Relaxed crystal structures

Sr3SnSeS3 (Pm-3m), relaxed in r2SCAN:
{"group": "Pm-3m", "cell": {"a": 6.053}, "sites": [["Sn", "1a", 0, 0, 0], ["Sr", "3c", 0, 0.5, 0.5], ["S", "3d", 0.5, 0, 0], ["Se", "1b", 0.5, 0.5, 0.5]]}

Ba3SnGe3Se (Pnma), relaxed in r2SCAN:
{"group": "Pnma", "cell": {"a": 12.793, "b": 9.289, "c": 9.014}, "sites": [["Ba", "8d", 0.1997, 0.004, 0.0106], ["Ba", "4c", 0.004, 0.25, 0.6562], ["Ge", "8d", 0.9433, 0.1138, 0.2997], ["Ge", "4c", 0.9983, 0.25, 0.0686], ["Sn", "4c", 0.6343, 0.25, 0.197], ["Se", "4c", 0.7567, 0.25, 0.741]]}

Ba3SnGe3Se (C2/m), relaxed in r2SCAN:
{"group": "C2/m", "cell": {"a": 12.74, "b": 12.637, "c": 9.213, "beta": 135.25}, "sites": [["Ba", "4h", 0, 0.2363, 0.5], ["Ba", "4g", 0, 0.1822, 0], ["Ba", "4i", 0.3273, 0, 0.0081], ["Se", "4e", 0.25, 0.25, 0], ["Ge", "8j", 0.3124, 0.1039, 0.642], ["Ge", "4i", 0.0759, 0, 0.3622], ["Sn", "4i", 0.307, 0, 0.3808]]}

Ba3SnGe3Se (Fmm2), relaxed in r2SCAN:
{"group": "Fmm2", "cell": {"a": 12.98, "b": 12.645, "c": 12.744}, "sites": [["Ba", "8b", 0.25, 0.25, 0.25], ["Ba", "8c", 0, 0.1818, -0.0095], ["Ba", "4a", 0, 0, 0.3167], ["Ba", "4a", 0, 0, 0.6698], ["Se", "8c", 0, 0.2511, 0.2411], ["Ge", "16e", 0.3215, 0.1041, 0.987], ["Ge", "8d", 0.1849, 0, 0.8892], ["Sn", "8d", 0.187, 0, 0.1102]]}

NaSrSnSe (F-43m), relaxed in r2SCAN:
{"group": "F-43m", "cell": {"a": 12.636}, "sites": [["Sn", "16e", 0.9169, 0.9169, 0.9169], ["Na", "16e", 0.1533, 0.1533, 0.1533], ["Se", "16e", 0.3783, 0.3783, 0.3783], ["Sr", "16e", 0.6167, 0.6167, 0.6167]]}

Sr3SnSeS3 (R3m), relaxed in r2SCAN:
{"group": "R3m", "cell": {"a": 8.663, "c": 10.511}, "sites": [["Sn", "3a", 0, 0, 0.035], ["Se", "3a", 0, 0, 0.5183], ["S", "9b", 0.85, 0.15, 0.1673], ["Sr", "9b", 0.1656, 0.8344, 0.3486]]}

Ba3SnSeS3 (R3m), relaxed in r2SCAN:
{"group": "R3m", "cell": {"a": 9.161, "c": 11.008}, "sites": [["Sn", "3a", 0, 0, 0.043], ["Se", "3a", 0, 0, 0.5227], ["S", "9b", 0.8578, 0.1422, 0.1631], ["Ba", "9b", 0.1652, 0.8348, 0.3518]]}

Sr4SnSe2S3 (Imm2), relaxed in r2SCAN:
{"group": "Imm2", "cell": {"a": 4.306, "b": 30.463, "c": 4.363}, "sites": [["Sr", "4d", 0, 0.1975, 0], ["Sr", "4d", 0, 0.404, 0.0033], ["Sn", "2a", 0, 0, 0.9974], ["Se", "4d", 0, 0.3013, 0.0001], ["S", "2b", 0, 0.5, 0.1147], ["S", "4d", 0, 0.0975, 0.9996]]}

Sr3SnSeS3 (Cm), relaxed in r2SCAN:
{"group": "Cm", "cell": {"a": 8.632, "b": 8.667, "c": 6.054, "beta": 90.5}, "sites": [["Sn", "2a", 0.019, 0, 0.019], ["S", "4b", 0.2236, 0.2248, 0.0134], ["Se", "2a", -0.0041, 0, 0.4867], ["S", "2a", 0.498, 0, 0.5146], ["Sr", "2a", 0.4954, 0, 0.0142], ["Sr", "4b", 0.2456, 0.2485, 0.5131]]}

Sr3SnSeS3 (Pmn21), relaxed in r2SCAN:
{"group": "Pmn2_1", "cell": {"a": 4.266, "b": 24.242, "c": 4.285}, "sites": [["Sn", "2a", 0, 0.0646, 0.03], ["Se", "2a", 0, 0.939, 0.9762], ["S", "2a", 0, 0.1884, 0.0357], ["Sr", "2a", 0, 0.3131, 0.0358], ["S", "2a", 0, 0.4377, 0.0357], ["Sr", "2a", 0, 0.5623, 0.0357], ["S", "2a", 0, 0.6869, 0.0357], ["Sr", "2a", 0, 0.8117, 0.0341]]}
